Relaxed point defects in Ca3PdN (Pnma)

Each is one defect in a periodic cell, named by the atoms that it adds and removes. Nearby atoms may have rearranged, and its site needn't be the most stable one. Unless it was free, the lattice is the bulk crystal's, which may come from another functional.

One N vacancy (Ca36N11Pd12, net moment 0.2 μB), relaxed in r2SCAN:
59
Lattice="6.7517 0 -6.7166 0 -9.5601 0 0 -19.1201 -20.1497" pbc="T T T"
Ca 5.312 -23.518 -24.908
Ca 5.237 -19.462 -24.793
Pd 6.602 -16.793 -23.512
Ca 3.22 -21.532 -23.067
Ca 4.794 -24.215 -21.563
Ca 4.782 -18.827 -21.518
Ca 6.639 -21.52 -20.564
N 6.745 -19.129 -20.15
Pd 3.053 -16.815 -20.19
N 6.747 -14.34 -20.161
Pd 3.51 -21.481 -20.097
Ca 0.01 -26.149 -19.731
Ca 1.965 -23.597 -18.702
Ca 2.075 -19.401 -18.6
Ca 5.368 -19.399 -18.187
Ca 5.318 -14.064 -18.229
Ca 3.443 -16.721 -17.159
Pd 0.272 -21.459 -16.923
N 3.426 -19.127 -16.762
Pd 6.581 -16.712 -16.773
N 3.393 -14.347 -16.783
Ca 3.376 -21.527 -16.38
Ca 1.436 -18.865 -15.355
Ca 1.432 -14.612 -15.371
Ca 4.83 -14.638 -14.857
Ca 4.815 -18.816 -14.836
Ca 6.671 -11.951 -13.791
Pd 3.18 -16.726 -13.487
Pd 3.572 -11.955 -13.379
Ca 0.081 -16.729 -13.075
Ca 1.922 -14.042 -12.01
Ca 1.937 -9.864 -12.031
Ca 5.319 -14.068 -11.495
Ca 5.316 -9.815 -11.511
Ca 3.376 -7.153 -10.487
N 3.359 -14.333 -10.083
Pd 0.171 -11.969 -10.094
N 3.326 -9.554 -10.104
Pd 6.48 -7.222 -9.944
Ca 3.308 -11.959 -9.708
Ca 1.384 -9.281 -8.679
Ca 1.434 -14.617 -8.638
Ca 4.677 -9.279 -8.266
Ca 4.787 -5.083 -8.164
Ca 6.741 -2.531 -7.135
Pd 3.242 -7.199 -6.769
N 0.004 -14.341 -6.705
Pd 3.699 -11.866 -6.676
N 0.007 -9.552 -6.716
Ca 0.113 -7.161 -6.302
Ca 1.969 -9.854 -5.349
Ca 1.957 -4.465 -5.303
Ca 3.532 -7.148 -3.8
Pd 0.149 -11.888 -3.354
N 3.376 -4.78 -3.358
N 3.376 0 -3.358
Ca 1.514 -9.218 -2.074
Ca 1.439 -5.162 -1.959
N 0 -4.78 0
